Relaxed surfaces of VFe3Al2 (P-3m1)

Miller indices refer to the conventional cell with roughly a = 4.0 Å, c = 4.9 Å. A slab's termination, or an adsorbate's site, needn't be the most stable one. Unless it was free, the lattice is the bulk crystal's, which may come from another functional.

A (10-12) slab (24 Al, 36 Fe and 12 V atoms), relaxed in r2SCAN:
72
Lattice="8.1344 0 0 0.0388 8.6969 0 0 0 24.8612" pbc="T T F"
Al 2.304 5.894 7.048
Al 6.372 5.894 7.048
Al 2.264 2.946 7.116
Al 6.332 2.946 7.116
V 2.139 0.107 7.343
V 6.206 0.107 7.343
Fe 0.212 1.525 7.327
Fe 4.279 1.525 7.327
Fe 0.274 4.412 7.414
Fe 4.341 4.412 7.414
Fe 0.275 7.306 7.423
Fe 4.342 7.306 7.423
Fe 2.043 1.521 9.294
Fe 6.111 1.521 9.294
Fe 2.01 4.377 9.261
Fe 6.077 4.377 9.261
Fe 2.026 7.283 9.273
Fe 6.093 7.283 9.273
Al 4.066 0.074 9.41
Al 8.133 0.074 9.41
V 4.078 2.929 9.383
V 8.145 2.929 9.383
Al 4.044 5.828 9.446
Al 8.111 5.828 9.446
Al 2.012 0.018 11.41
Al 6.079 0.018 11.41
Fe 4.062 1.48 11.422
Fe 8.129 1.48 11.422
Al 2.037 2.931 11.389
Al 6.105 2.931 11.389
Fe 4.069 4.367 11.396
Fe 8.136 4.367 11.396
V 2.038 5.812 11.42
V 6.105 5.812 11.42
Fe 4.081 7.263 11.436
Fe 8.149 7.263 11.436
V 0.011 0.007 13.441
V 4.078 0.007 13.441
Fe 2.054 4.339 13.44
Fe 6.121 4.339 13.44
Fe 2.073 7.254 13.425
Fe 6.14 7.254 13.425
Fe 2.047 1.453 13.465
Fe 6.114 1.453 13.465
Al 4.078 2.888 13.472
Al 8.146 2.888 13.472
Al 0.037 5.802 13.452
Al 4.104 5.802 13.452
Al 2.111 8.689 15.415
Al 6.178 8.689 15.415
V 2.038 2.891 15.479
V 6.105 2.891 15.479
Al 2.05 5.746 15.451
Al 6.117 5.746 15.451
Fe 0.038 1.442 15.6
Fe 4.106 1.442 15.6
Fe 4.072 4.298 15.567
Fe 8.14 4.298 15.567
Fe 0.062 7.234 15.588
Fe 4.129 7.234 15.588
Fe 1.775 1.408 17.448
Fe 5.842 1.408 17.448
Fe 1.812 7.21 17.439
Fe 5.879 7.21 17.439
Fe 1.836 4.295 17.534
Fe 5.904 4.295 17.534
V 3.977 5.712 17.518
V 8.044 5.712 17.518
Al 3.851 2.873 17.745
Al 7.918 2.873 17.745
Al 3.85 8.622 17.813
Al 7.917 8.622 17.813

A (11-20) slab (24 Al, 36 Fe and 12 V atoms, net moment 0.1 μB), relaxed in r2SCAN:
72
Lattice="7.0308 0 0 -0.0205 10.1095 0 0 0 24.7874" pbc="T T F"
Al 5.758 1.526 7.111
Al 1.263 3.529 7.111
Al 5.748 6.58 7.112
Al 1.252 8.584 7.112
Fe 1.135 1.011 7.347
Fe 3.51 2.527 7.311
Fe 5.886 4.044 7.347
Fe 1.125 6.065 7.348
Fe 3.5 7.582 7.309
Fe 5.875 9.099 7.348
V 3.516 0 7.438
V 3.504 5.055 7.438
Fe -0.005 2.527 9.155
Fe -0.015 7.582 9.156
V 0 0 9.335
Fe 4.682 0.81 9.305
Fe 2.338 4.245 9.305
V -0.011 5.055 9.335
Fe 4.672 5.865 9.306
Fe 2.328 9.299 9.306
Al 2.363 1.689 9.405
Al 4.658 3.366 9.405
Al 2.353 6.744 9.405
Al 4.647 8.42 9.405
Al 5.851 1.686 11.342
Al 1.17 3.369 11.342
Al 5.841 6.74 11.342
Al 1.159 8.424 11.342
V 3.515 0 11.398
Fe 1.162 0.817 11.376
Fe 3.51 2.527 11.429
Fe 5.859 4.238 11.376
V 3.505 5.055 11.398
Fe 1.152 5.872 11.376
Fe 3.5 7.582 11.429
Fe 5.848 9.293 11.376
V 0 0 13.39
Fe 4.677 0.817 13.412
Al 2.336 1.686 13.445
Fe -0.005 2.527 13.359
Al 4.685 3.369 13.445
Fe 2.343 4.238 13.412
V -0.01 5.055 13.39
Fe 4.667 5.872 13.411
Al 2.325 6.741 13.445
Fe -0.015 7.582 13.359
Al 4.675 8.424 13.445
Fe 2.333 9.293 13.411
Al 5.879 1.689 15.382
Al 1.142 3.365 15.382
Al 5.868 6.743 15.382
Al 1.132 8.421 15.382
V 3.515 0 15.452
Fe 1.167 0.811 15.481
Fe 5.854 4.244 15.481
V 3.506 5.055 15.452
Fe 1.157 5.865 15.482
Fe 5.844 9.299 15.482
Fe 3.51 2.527 15.632
Fe 3.5 7.582 15.632
V 7.03 0 17.35
V -0.01 5.055 17.35
Fe 4.651 1.01 17.439
Fe 2.37 4.044 17.439
Fe 4.64 6.066 17.44
Fe 2.36 9.099 17.44
Fe -0.005 2.527 17.479
Fe -0.015 7.582 17.477
Al 2.243 1.526 17.676
Al 4.778 3.529 17.676
Al 2.232 6.581 17.676
Al 4.768 8.584 17.676

A (01-11) slab (8 Al, 12 Fe and 4 V atoms, net moment 4.8 μB), relaxed in r2SCAN with the first 12 atoms held:
24
Lattice="4.091 0 0 -2.0455 6.1629 0 0 0 24.6732" pbc="T T F"
Al 2.045 1.92 10.187
Al 0 3.984 10.163
V 2.045 6.033 10.175
Fe 0 1.892 11.627
Fe 2.045 3.957 11.617
Fe 0 6.023 11.607
Al 2.045 5.995 13.047
V 2.045 1.882 13.058
Al 0 3.931 13.07
Fe 0 1.872 14.49
Fe 2.045 3.903 14.51
Fe 0 5.969 14.5
Al 2.045 1.875 7.255
V 0 4.024 7.323
Al 2.045 6.109 7.266
Fe 2.045 3.988 8.63
Fe 0 1.981 8.675
Fe 0 6.005 8.694
V 0 3.882 15.86
Al 2.045 1.802 15.992
Al 2.045 5.979 16.009
Fe 0 2.176 17.525
Fe 2.045 3.891 17.499
Fe 0 5.596 17.523

A (10-13) slab (32 Al, 48 Fe and 16 V atoms, net moment 0.6 μB), relaxed in r2SCAN:
96
Lattice="8.1819 0 0 2.0455 11.6858 0 0 0 26.7249" pbc="T T F"
Fe 8.195 7.554 7.528
Al 2.153 8.915 7.562
Al 6.06 8.915 7.553
Fe 8.202 10.288 7.751
Fe 4.106 10.39 7.776
Al 4.114 2.76 8.242
V 6.192 11.677 8.172
V 10.208 11.671 8.224
Fe 6.172 1.418 8.348
Fe 2.054 1.416 8.4
Al 8.198 2.888 8.588
Fe 5.984 4.276 8.849
Fe 2.231 4.26 8.87
Al 4.1 5.896 8.937
Al 8.197 5.565 9.087
Fe 6.235 7.12 9.248
Fe 1.97 7.121 9.26
V 4.103 8.558 9.52
V 8.191 8.59 9.614
Fe 2.066 9.957 9.819
Fe 6.133 9.963 9.804
Al 4.099 11.332 10.15
Al 8.184 11.341 10.119
Fe 4.085 1.134 10.247
Fe 8.186 1.087 10.322
Al 6.166 2.508 10.645
Fe 4.095 3.964 10.643
Al 2.02 2.508 10.684
Fe 8.186 3.925 10.898
V 2.028 5.361 11.091
V 6.164 5.362 11.083
Fe 4.097 6.784 11.277
Fe 8.19 6.768 11.314
Al 2.056 8.183 11.591
Al 6.139 8.184 11.572
Fe 4.099 9.589 11.867
Fe 8.183 9.615 11.88
Al 2.048 11.032 12.122
Al 6.136 11.053 12.09
Fe 2.044 0.753 12.413
Fe 6.138 0.766 12.378
V 4.094 2.182 12.616
V 8.18 2.174 12.631
Fe 6.121 3.606 12.838
Fe 2.058 3.602 12.866
Al 4.092 5.017 13.06
Al 8.18 5.012 13.1
Fe 2.048 6.433 13.37
Fe 6.134 6.438 13.355
Al 8.184 7.859 13.625
Al 4.09 7.853 13.665
Fe 2.06 9.265 13.887
Fe 6.124 9.269 13.859
V 4.088 10.688 14.108
V 8.183 10.696 14.094
Fe 4.092 0.431 14.312
Fe 8.181 0.419 14.347
Al 2.046 1.818 14.635
Al 6.134 1.839 14.603
Fe 8.181 3.256 14.845
Fe 4.083 3.282 14.858
Al 6.126 4.687 15.134
Al 2.043 4.686 15.153
Fe 4.085 6.086 15.448
Fe 8.174 6.103 15.411
V 2.017 7.509 15.642
V 6.154 7.51 15.634
Fe 8.178 8.946 15.827
Al 6.162 10.363 16.04
Fe 4.086 8.907 16.082
Al 2.016 10.363 16.08
Fe 6.132 0.098 16.403
Fe 2.052 0.051 16.478
Al 4.083 1.539 16.575
Al 8.18 1.53 16.605
Fe 2.048 2.907 16.921
Fe 6.116 2.914 16.906
V 8.172 4.281 17.111
V 4.079 4.312 17.205
Fe 6.212 5.75 17.465
Fe 1.947 5.751 17.477
Al 8.166 7.306 17.638
Al 4.082 6.974 17.788
Fe 2.198 8.594 17.875
Fe 5.951 8.611 17.855
Al 8.166 9.983 18.137
Fe 6.128 11.455 18.325
Fe 2.01 11.453 18.377
V 6.156 1.199 18.501
Al 4.068 10.111 18.483
V 1.99 1.194 18.553
Fe 4.076 2.481 18.949
Fe 8.162 2.583 18.973
Al 2.122 3.956 19.172
Al 6.029 3.955 19.163
Fe 8.169 5.317 19.197

A (11-22) slab (28 Al, 42 Fe and 14 V atoms), relaxed in r2SCAN:
84
Lattice="7.0308 0 0 -0.0205 13.0056 0 0 0 25.1734" pbc="T T F"
Fe 4.492 0.677 7.404
Al 1.126 3.923 7.409
Fe 4.482 7.18 7.404
Al 1.116 10.426 7.409
Fe 3.426 3.004 7.74
Fe 3.416 9.507 7.74
V 6.855 0.035 7.965
V 6.845 6.538 7.965
Al 5.874 2.606 8.322
Fe 2.347 5.913 8.251
Al 5.864 9.108 8.322
Fe 2.337 12.416 8.251
Fe 1.189 1.872 8.836
Al 4.643 5.09 8.793
Fe 1.178 8.375 8.836
Al 4.632 11.593 8.793
Fe 6.985 4.569 9.396
Fe 6.974 11.072 9.396
V 3.482 1.301 9.483
V 3.472 7.804 9.483
Fe 5.85 0.624 9.909
Al 2.301 3.868 9.944
Fe 5.84 7.127 9.909
Al 2.291 10.37 9.944
Fe 4.67 3.216 10.471
Al 1.177 6.47 10.457
Fe 4.66 9.719 10.471
Al 1.167 12.973 10.457
V 7.024 2.576 10.985
Fe 3.523 5.797 10.973
V 7.013 9.079 10.985
Fe 3.512 12.3 10.973
Fe 2.32 1.939 11.531
Al 5.857 5.142 11.523
Fe 2.309 8.441 11.531
Al 5.847 11.644 11.523
Al 4.679 1.271 12.068
Fe 1.171 4.511 12.085
Al 4.669 7.774 12.068
Fe 1.16 11.014 12.085
Fe 0.005 0.609 12.587
V 3.515 3.86 12.587
Fe -0.005 7.112 12.587
V 3.505 10.363 12.587
Fe 5.86 3.21 13.088
Al 2.352 6.45 13.106
Fe 5.85 9.713 13.088
Al 2.341 12.953 13.106
Fe 4.711 5.782 13.643
Fe 4.701 12.285 13.643
Al 1.174 2.579 13.651
Al 1.164 9.082 13.651
Fe 3.508 1.923 14.2
V 0.007 5.145 14.189
Fe 3.498 8.426 14.2
V -0.003 11.648 14.189
Al 5.853 1.251 14.717
Fe 2.361 4.505 14.703
Al 5.843 7.754 14.717
Fe 2.35 11.007 14.703
Al 4.73 3.853 15.23
Al 4.719 10.356 15.23
Fe 1.191 0.594 15.264
Fe 1.181 7.097 15.264
V 3.549 6.42 15.691
V 3.539 12.923 15.691
Fe 0.046 3.152 15.777
Fe 0.036 9.654 15.777
Fe 5.842 5.848 16.338
Fe 5.832 12.351 16.338
Al 2.388 2.631 16.38
Al 2.378 9.134 16.38
Fe 4.683 1.808 16.922
Al 1.157 5.115 16.851
Fe 4.673 8.311 16.922
Al 1.146 11.618 16.851
V 0.186 1.183 17.208
V 0.176 7.686 17.208
Fe 3.605 4.717 17.433
Fe 3.595 11.22 17.433
Fe 2.549 0.541 17.769
Al 5.904 3.798 17.764
Fe 2.539 7.044 17.769
Al 5.894 10.3 17.764
